Relaxed structures from a DFT study of an O vacancy near the interface of SiO2 on Si3N4

They can include metastable forms and reference structures, such as a clean host or a free molecule. Learned potentials proposed many of the starting structures, and made any amorphous part.

A periodic cell (H22N162O149Si194, charge +2), relaxed in HSE06:
527
Lattice="11.3 11.3 0 -11.3 11.3 0 0.0291 0.0511 25.4063" pbc="T T T"
O -5.007 10.14 0.128
Si -4.443 8.621 0.246
O 6.296 10.151 0.151
N 1.778 6.476 0.347
Si 6.862 8.633 0.255
Si -8.09 9.728 0.296
Si 3.215 9.738 0.328
O -0.814 10.59 0.349
O 10.494 10.596 0.337
N 1.788 17.769 0.348
O -2.329 5.934 0.4
N -0.586 7.874 0.445
O -2.304 17.211 0.367
N -0.586 19.171 0.437
Si -1.67 2.25 0.704
Si -1.666 13.556 0.712
O 4.988 5.916 0.789
N -7.112 8.371 0.804
N 4.186 8.371 0.824
O 4.967 17.23 0.819
O -0.207 2.936 0.917
N 1.673 9.275 0.888
N 1.672 20.565 0.869
O -0.217 14.252 0.967
Si 1.165 2.022 1.078
N -7.527 11.146 1.072
N 3.776 11.151 1.109
Si 1.149 13.322 1.085
Si -5.173 16.099 1.083
Si 6.098 16.111 1.121
N -2.995 3.105 1.303
Si 3.478 3.841 1.335
Si -5.795 10.912 1.272
Si 5.508 10.918 1.299
N -3.005 14.399 1.296
Si 3.469 15.13 1.347
Si -1.297 6.631 1.429
Si -1.295 17.918 1.413
N -5.033 12.338 1.612
N 6.265 12.346 1.635
O 2.556 2.556 1.709
O 2.553 13.84 1.7
N -6.213 14.816 1.719
N -4.68 7.964 1.831
N 6.622 7.965 1.833
N -2.036 12.181 1.849
N 9.261 12.179 1.842
N 5.077 14.82 1.756
Si -0.684 11.133 1.907
Si 10.616 11.135 1.896
N -0.104 5.515 2.008
Si 1.517 6.142 1.972
N -0.101 16.812 2.005
Si 1.518 17.436 1.972
Si -3.529 12.899 2.079
Si 7.773 12.907 2.087
N 0.678 0.885 2.224
N 0.676 12.181 2.236
N 2.712 4.977 2.337
N 2.704 16.266 2.35
N -4.199 5.291 2.449
Si -6.275 8.42 2.371
Si 5.031 8.422 2.383
N -4.192 16.584 2.431
Si 1.302 9.201 2.586
Si 1.3 20.493 2.567
Si -5.784 13.457 2.712
Si 5.516 13.46 2.744
Si -3.268 3.904 2.81
N -6.103 10.06 2.789
N 5.207 10.059 2.813
Si -3.27 15.194 2.807
N -2.153 7.125 2.91
N -0.319 9.775 2.872
Si -7.55 11.023 2.866
Si 3.759 11.023 2.903
N -2.153 18.409 2.899
H -1.03 20.356 2.944
N -0.319 21.073 2.855
Si -3.909 6.933 2.962
H -1.029 9.058 2.964
Si -3.907 18.223 2.952
N 1.471 7.549 3.08
N 1.472 18.846 3.079
N -4.233 13.847 3.413
N 7.076 13.856 3.421
Si -0.323 4.624 3.463
H 3.624 6.887 3.472
N -8.92 10.187 3.498
N 2.385 10.184 3.526
Si -0.323 15.915 3.454
H 3.619 18.189 3.468
N -7 12.566 3.61
N 0.871 3.429 3.743
N -1.811 3.853 3.743
N -6.902 7.489 3.687
N 4.401 7.49 3.693
N 4.31 12.566 3.656
N -1.811 15.145 3.736
Si 0.706 1.699 3.829
Si 2.376 4.241 3.843
Si 0.708 12.994 3.844
N 0.872 14.723 3.751
Si 2.373 15.539 3.86
H -1.569 1.9 4.094
H -1.577 13.149 4.107
N -0.843 1.29 4.434
Si -1.646 6.721 4.537
N -0.831 12.576 4.465
Si -1.647 18.012 4.53
N -0.139 6.001 4.647
N -4.481 7.392 4.585
N 6.827 7.373 4.578
N -0.141 17.295 4.642
N 2.415 5.668 4.726
Si 1.345 6.921 4.723
N 2.409 16.966 4.743
Si 1.338 18.217 4.723
N -9.342 12.441 4.898
N 1.958 12.44 4.919
N 3.429 3.522 4.986
N 3.423 14.824 5.007
N -2.875 5.561 5.098
Si -9.41 10.716 5.082
Si 1.897 10.715 5.111
Si -7.774 13.157 5.077
Si 3.52 13.162 5.122
N -2.859 16.845 5.118
Si -6.064 7.204 5.155
Si 5.246 7.203 5.154
H -3.864 13.742 5.197
H 7.412 13.769 5.189
Si -2.283 4.031 5.454
Si -2.259 15.31 5.454
N 0.335 10.4 5.693
N 0.318 21.714 5.651
Si -1.002 11.597 5.791
Si 10.268 11.605 5.752
N -2.04 19.076 5.84
Si 3.316 4.989 5.945
Si -3.52 6.848 5.919
N -2.033 7.767 5.858
Si -3.514 18.14 5.917
N 4.875 5.661 6.011
N -3.214 13.99 5.953
N 8.05 14.02 5.954
Si 3.302 16.287 5.969
N 4.86 16.966 6.024
N 1.865 7.7 6.21
N -8.231 10.134 6.223
N 3.079 10.145 6.249
N 1.853 18.994 6.216
N -2.361 10.663 6.274
N 8.907 10.683 6.258
H -0.473 5.029 6.357
H -5.725 10.636 6.395
H 5.555 10.676 6.44
H -0.443 16.29 6.366
N 5.07 8.272 6.549
N -6.243 8.268 6.554
N -7.089 12.807 6.633
N -1.148 4.334 6.654
N 4.167 12.838 6.708
N -1.114 15.587 6.651
Si -7.95 8.518 6.792
Si 3.363 8.524 6.79
Si -1.995 9.069 6.903
Si -6.998 11.108 6.928
Si -2.018 20.386 6.874
Si 4.28 11.135 6.985
N -0.586 0.853 7.29
N -0.557 12.139 7.333
N 2.295 5.181 7.356
N -4.3 6.545 7.393
Si 0.363 10.624 7.398
N 2.28 16.466 7.389
Si -5.498 16.567 7.419
Si 5.784 16.572 7.434
N -4.294 17.854 7.394
Si 0.343 21.944 7.351
Si -3.81 13.777 7.54
Si 7.455 13.799 7.539
N -5.215 14.838 7.624
Si 1.845 6.796 7.735
N -3.604 9.151 7.735
N 7.695 9.166 7.736
Si -3.309 10.883 7.73
Si 7.974 10.9 7.735
N 6.051 14.846 7.658
Si 1.83 18.091 7.74
Si -4.971 8.124 7.834
Si 6.332 8.136 7.838
N -4.491 12.154 7.893
N 6.795 12.178 7.923
N -0.549 20.593 7.928
N -0.532 9.267 7.972
Si -6.594 13.825 8.013
N -9.678 11.52 8.106
Si 4.669 13.853 8.106
N 0.587 3.172 8.231
Si -1.048 3.81 8.233
N 1.643 11.491 8.161
Si -1.039 15.084 8.243
N 3.178 7.696 8.323
N 0.594 14.449 8.293
N 3.161 18.995 8.33
Si 0.525 1.512 8.352
Si 0.549 12.783 8.421
N -2.38 2.736 8.485
N -2.363 14.003 8.513
Si 1.972 4.059 8.583
N -7.078 10.83 8.665
N 4.224 10.845 8.715
Si 1.957 15.367 8.652
N 4.912 5.534 8.84
N -8.027 14.359 8.776
N 3.268 14.398 8.917
N 4.896 16.84 8.856
N 0.581 18.263 8.937
N 0.613 6.937 8.955
N -2.408 11.153 9.167
N 8.883 11.174 9.174
Si -5.618 11.645 9.201
Si 5.665 11.684 9.243
Si 0.253 8.585 9.318
Si 0.231 19.915 9.268
Si 4.317 7.016 9.422
N -5.669 8.125 9.447
Si -8.701 10.972 9.374
Si 2.608 10.957 9.448
Si 4.294 18.314 9.437
N 5.634 8.147 9.457
Si 9.394 12.781 9.544
N -1.051 4.836 9.605
Si -1.865 12.74 9.574
N -6.194 13.139 9.641
N -1.08 16.16 9.581
H -6.001 16.283 9.597
H 5.266 16.276 9.611
N 5.098 13.168 9.732
N 1.686 20.87 9.838
N -0.222 1.309 9.922
N 1.703 9.533 9.887
N -0.187 12.541 9.981
N 1.741 4.795 10.142
H -1.929 4.91 10.095
H -1.945 16.16 10.099
Si 0.284 5.714 10.2
N 1.693 16.141 10.186
Si 0.235 17.054 10.189
N -4.808 10.633 10.277
N 6.477 10.659 10.3
Si -7.722 13.588 10.296
Si 3.571 13.608 10.444
N -8.889 12.314 10.615
Si -3.214 11.153 10.658
Si 8.06 11.195 10.66
N 2.433 12.284 10.691
Si -5.358 9.102 10.807
Si 5.887 9.143 10.829
N -0.37 8.628 10.922
N 8.43 12.902 10.946
N -0.414 20.032 10.862
N 3.885 6.493 11.02
N -2.817 12.841 10.99
N 3.835 17.806 11.041
H -2.506 18.365 10.956
H -2.461 6.967 11.102
Si 0.674 0.932 11.279
Si 2.974 5.015 11.303
Si 0.699 12.135 11.371
Si 2.892 16.345 11.385
Si 1.143 20.565 11.421
Si 1.194 9.178 11.482
N -7.551 14.766 11.566
Si -1.357 18.875 11.714
Si -1.279 7.476 11.805
N 3.652 14.804 11.756
N -0.139 17.617 11.808
N -0.077 6.195 11.86
O -4.16 8.702 11.873
O 7.077 8.763 11.906
N -6.737 9.127 11.885
N 4.496 9.164 11.911
N -2.486 10.693 12.182
N -10.392 10.759 12.214
N 8.722 10.808 12.233
Si 3.789 7.63 12.308
Si -7.539 7.657 12.306
N 0.974 10.645 12.285
N 2.065 7.976 12.422
N 2.044 19.439 12.426
N -0.519 1.714 12.544
Si -2.107 12.404 12.461
Si 9.052 12.524 12.459
N -0.434 12.874 12.596
O 2.29 5.34 12.764
O 2.196 16.815 12.807
Si 1.216 6.551 12.943
O -5.702 16.036 12.908
Si 1.116 18.024 12.909
Si -3.728 9.864 12.967
Si 7.47 9.945 12.992
N -5.068 10.991 12.992
N 6.109 11.064 13.034
Si -6.615 14.697 13.012
O 5.604 16.04 13.072
Si -6.537 10.185 13.247
Si 4.634 10.233 13.308
O -5.597 13.506 13.269
Si 4.51 14.838 13.302
N -1.759 19.504 13.254
N -1.645 8.078 13.381
O -7.906 11.049 13.381
H -1.208 20.333 13.446
O 3.276 11.087 13.539
H -1.052 8.868 13.614
Si -9.476 10.831 13.607
O 5.384 13.528 13.609
O -3.085 12.827 13.7
O 8.032 13.005 13.652
O -3.87 6.752 13.835
N 4.657 7.04 13.751
N -6.698 7.086 13.786
Si 1.713 10.714 13.809
Si -4.633 12.388 13.872
Si -5.306 17.244 13.913
O -3.857 18.026 13.905
Si 0.092 2.076 14.036
Si -5.333 6.022 13.976
Si 6.511 12.452 13.95
O -9.76 12.43 14.088
Si 0.161 13.166 14.149
O 1.228 14.367 14.216
O -7.653 14.424 14.305
O 0.656 18.436 14.423
O 0.902 6.797 14.538
Si -2.892 7.869 14.529
Si -2.898 19.23 14.5
O 1.029 3.285 14.648
N 7.59 9.443 14.641
O 0.956 11.842 14.647
N -3.658 9.407 14.652
O 1.487 9.385 14.683
O 3.611 15.043 14.674
O 1.272 21.122 14.727
N 4.878 9.54 14.889
N -6.383 9.581 14.864
Si -8.907 13.7 14.93
O -0.949 1.679 15.172
Si 4.543 7.918 15.238
Si -6.928 8.022 15.218
O -0.994 13.466 15.217
O -5.159 16.426 15.315
O -4.868 11.851 15.4
Si 1.316 19.594 15.356
O -5.116 5.416 15.471
Si 1.556 7.985 15.46
O 6.444 11.832 15.466
Si 2.252 14.584 15.462
Si -4.951 10.211 15.597
Si 6.312 10.189 15.614
O 2.838 19.235 15.608
O 3.08 7.634 15.848
O -2.159 19.037 15.921
O -2.305 7.551 16.013
O 5.667 7.391 16.306
O -8.762 12.883 16.301
O 2.415 13.171 16.295
O -6.148 7.477 16.526
O 1.549 15.677 16.478
Si -4.956 17.255 16.692
Si -0.928 1.799 16.771
Si -1.035 13.292 16.813
O -0.763 17.097 16.848
O 0.684 19.654 16.829
Si -5.338 6.138 16.886
O 0.818 8.156 16.887
O -0.321 3.267 17.216
O 6.188 9.943 17.223
O -5.082 9.999 17.212
O -2.532 12.88 17.183
O 8.87 12.983 17.231
Si -1.985 18.081 17.214
O 0.176 0.81 17.345
O -1.752 5.44 17.299
O 0.08 12.237 17.295
O -3.452 17.37 17.279
Si 1.683 12.156 17.386
Si 0.236 15.967 17.428
Si -2.477 6.918 17.472
O 1.951 10.525 17.455
Si -9.518 12.033 17.522
O -9.241 10.448 17.65
O -0.682 14.661 17.554
O -4.021 6.6 17.724
O 5.229 16.338 17.756
O -5.809 16.452 17.762
Si -0.615 4.609 17.922
Si 1.203 9.213 18.083
Si 1.19 20.452 18.157
O 4.682 13.997 18.424
O -6.599 14.121 18.382
O 7.244 14.572 18.521
Si 5.867 10.741 18.599
Si -5.426 10.786 18.601
O 6.888 11.973 18.639
Si -3.305 13.115 18.571
Si 7.962 13.117 18.565
O -4.007 14.576 18.622
O -1.661 18.813 18.64
O -1.734 7.577 18.733
O -0.221 9.679 18.706
O -6.884 11.489 18.741
O -4.45 12.03 18.704
Si 5.734 15.171 18.74
O 4.407 11.405 18.759
O 2.259 12.772 18.77
O -8.998 12.869 18.788
Si -5.478 15.238 18.757
O -0.192 20.969 18.819
O 0.613 16.388 18.926
O 0.21 5.066 19.128
O 2.062 8.374 19.198
Si 3.817 12.855 19.175
Si -7.414 12.964 19.157
O 2.042 19.513 19.169
Si -1.334 8.923 19.595
Si -1.342 20.11 19.579
O -2.259 12.805 19.748
O 8.561 9.579 19.783
O -2.737 9.664 19.813
O 9.014 12.895 19.761
O -5.255 9.849 19.915
O 6.056 9.825 19.922
O 3.809 6.573 20.231
O -5.576 15.943 20.196
O 5.768 15.898 20.171
O 3.839 17.803 20.244
Si 2.498 7.496 20.504
Si 0.744 16.211 20.527
Si 2.494 18.684 20.513
O 1.815 3.841 20.722
Si 0.688 4.987 20.728
O 3.914 13.322 20.713
O -7.353 13.451 20.687
O 1.853 15.05 20.728
Si 7.371 9.832 20.868
Si -3.953 9.86 20.889
O 1.292 6.462 20.955
O 1.322 17.663 20.999
Si 4.827 5.633 21.101
O -0.681 8.788 21.072
Si 4.853 16.859 21.106
O -0.742 19.996 21.091
Si -2.362 12.299 21.282
Si 8.954 12.286 21.277
O -0.649 15.795 21.29
Si 3.125 3.261 21.521
O -0.678 4.555 21.489
O -3.673 11.339 21.536
O 7.646 11.33 21.484
Si 3.133 14.478 21.533
O 10.222 11.337 21.577
O -1.09 11.375 21.643
O 2.855 8.491 21.729
O 2.85 19.735 21.699
O 3.964 4.566 21.971
O -5.493 6.489 21.988
O 5.777 6.558 21.987
O -4.047 8.686 22
O 7.268 8.712 22.023
O 4.023 15.764 21.965
O -2.369 13.709 22.073
O 8.956 13.672 22.116
Si -0.481 21.235 22.143
Si -0.466 9.99 22.182
O 1.099 21.539 22.341
O 1.109 10.298 22.401
Si -1.266 14.835 22.484
Si -1.291 3.501 22.617
O 2.646 13.72 22.843
O -8.67 13.751 22.793
Si -4.491 7.377 22.887
Si 6.806 7.406 22.894
Si 2.177 9.236 22.991
O -0.028 13.963 23.02
Si 2.169 20.487 22.954
O -0.023 2.647 23.091
O -3.214 6.452 23.293
O -3.222 17.779 23.279
O -1.178 9.467 23.521
O -1.184 20.783 23.514
Si 1.422 2.932 23.722
O 1.459 4.619 23.725
Si 1.394 14.218 23.704
O -1.966 15.637 23.703
O -2.013 4.28 23.819
O 1.267 8.164 23.802
O 1.451 15.896 23.756
O 1.257 19.436 23.788
O 3.668 6.549 24.017
O -8.099 9.815 24.046
O 3.669 17.825 24.011
O 3.218 9.842 24.08
N -5.195 7.767 24.397
N 6.104 7.792 24.404
Si -2.973 16.664 24.444
Si -3.007 5.365 24.496
Si 2.531 5.511 24.591
Si 2.531 16.788 24.594
H -1.751 13.12 24.747
H 9.515 13.094 24.749
O 1.564 1.879 24.936
O 1.488 13.17 24.934
O -4.384 16.065 25.02
O -4.418 4.773 25.056
Si -6.608 7.157 25.141
Si 4.699 7.17 25.147
Si -1.354 9.274 25.114
Si -1.348 20.576 25.106
O 3.323 4.23 25.189
O 3.344 15.526 25.203
Si 1.067 8.003 25.396
O -2.871 8.88 25.356
O 8.434 8.891 25.363
Si 1.067 19.286 25.383
